Relaxed surfaces of Fe6Si2P (P-62m)

Miller indices refer to the conventional cell with roughly a = 6.1 Å, c = 3.1 Å. A slab's termination, or an adsorbate's site, needn't be the most stable one. Unless it was free, the lattice is the bulk crystal's, which may come from another functional.

A (11-21) slab (24 Fe, 4 P and 8 Si atoms, net moment 55.2 μB), relaxed in r2SCAN with the first 18 atoms held:
36
Lattice="6.9256 0 0 -1.4773 6.7662 0 0 0 21.7381" pbc="T T F"
Si 2.852 0.617 5.774
Si -0.005 2.918 5.774
Fe 5.129 1.232 6.216
Fe 0.11 5.273 6.216
Fe 2.337 2.903 6.499
Fe 4.866 3.824 6.478
Fe 2.698 5.57 6.478
P 4.846 6.018 6.497
Fe 0.763 0.947 6.834
Si 4.125 2.255 7.991
Si 1.324 4.511 7.991
Fe 2.873 0.173 8.22
Fe -0.444 2.843 8.22
Fe 5.477 0.425 8.552
Fe 3.681 4.571 8.619
Fe -0.753 5.441 8.552
Fe 2.048 2.543 9.039
P 0.662 0.822 9.076
Si 5.431 3.895 10.132
Si 2.647 6.137 10.132
Fe 4.225 1.769 10.448
Fe 0.827 4.505 10.448
Fe 2.048 0.318 10.753
Fe -0.126 2.069 10.753
Fe 4.993 6.201 10.864
P 2.019 2.507 11.238
Fe 3.4 4.222 11.252
Fe 5.516 3.566 12.477
Fe 2.307 6.15 12.477
Si 5.498 1.141 12.657
Si -0.058 5.614 12.657
Fe 0.917 1.139 12.791
Fe 3.363 1.969 12.878
Fe 1.206 3.706 12.878
Fe 4.68 5.813 13.28
P 3.317 4.119 13.632

A (11-21) slab with F added as an adsorbate (1 F, 24 Fe, 4 P and 8 Si atoms, net moment 55.2 μB), relaxed in r2SCAN with the first 18 atoms held:
37
Lattice="6.9256 0 0 -1.4773 6.7662 0 0 0 21.7381" pbc="T T F"
P 3.3 4.098 5.636
Fe 4.661 5.789 6.013
Fe 3.348 1.943 6.372
Fe 1.184 3.685 6.372
Fe 0.89 1.105 6.461
Si 5.476 1.115 6.633
Si -0.079 5.588 6.633
Fe 5.485 3.531 6.757
Fe 2.279 6.111 6.757
P 1.985 2.466 7.991
Fe 3.372 4.187 8.028
Fe 5.005 6.215 8.448
Fe 2.048 0.319 8.515
Fe -0.125 2.069 8.515
Fe 4.196 1.817 8.848
Fe 0.88 4.487 8.848
Si 5.448 3.899 9.076
Si 2.647 6.155 9.076
P 0.636 0.792 10.21
Fe 2.025 2.503 10.185
Fe 3.676 4.601 10.651
Fe 5.48 0.349 10.792
Fe -0.833 5.419 10.795
Fe 2.884 0.121 11.012
Fe -0.486 2.844 10.995
Si 4.099 2.249 11.184
Si 1.319 4.45 11.234
Fe 0.793 0.909 12.448
Fe 2.368 2.819 12.73
Fe 4.822 3.798 12.778
Fe 2.636 5.584 12.797
P 4.812 6.02 12.853
Fe 5.009 1.221 13.025
Fe 0.091 5.234 13.022
Si -0.02 2.872 13.433
Si 2.77 0.591 13.755
F 2.561 0.612 15.356

A (11-21) slab (24 Fe, 4 P and 8 Si atoms, net moment 55 μB), relaxed in r2SCAN with the first 18 atoms held:
36
Lattice="6.9256 0 0 -1.4773 6.7662 0 0 0 21.7381" pbc="T T F"
P 3.3 4.098 5.636
Fe 4.661 5.789 6.013
Fe 3.348 1.943 6.372
Fe 1.184 3.685 6.372
Fe 0.89 1.105 6.461
Si 5.476 1.115 6.633
Si -0.079 5.588 6.633
Fe 5.485 3.531 6.757
Fe 2.279 6.111 6.757
P 1.985 2.466 7.991
Fe 3.372 4.187 8.028
Fe 5.005 6.215 8.448
Fe 2.048 0.319 8.515
Fe -0.125 2.069 8.515
Fe 4.196 1.817 8.848
Fe 0.88 4.487 8.848
Si 5.448 3.899 9.076
Si 2.647 6.155 9.076
P 0.631 0.787 10.212
Fe 2.019 2.507 10.187
Fe 3.687 4.58 10.639
Fe 5.47 0.337 10.802
Fe -0.838 5.417 10.801
Fe 2.882 0.123 11
Fe -0.493 2.843 11.002
Si 4.085 2.234 11.208
Si 1.311 4.465 11.211
Fe 0.736 0.912 12.445
Fe 2.32 2.875 12.734
Fe 4.826 3.782 12.781
Fe 2.663 5.519 12.785
P 4.82 5.987 12.834
Fe 5.075 1.214 13.042
Fe 0.1 5.218 13.041
Si 2.813 0.576 13.461
Si -0.033 2.872 13.462
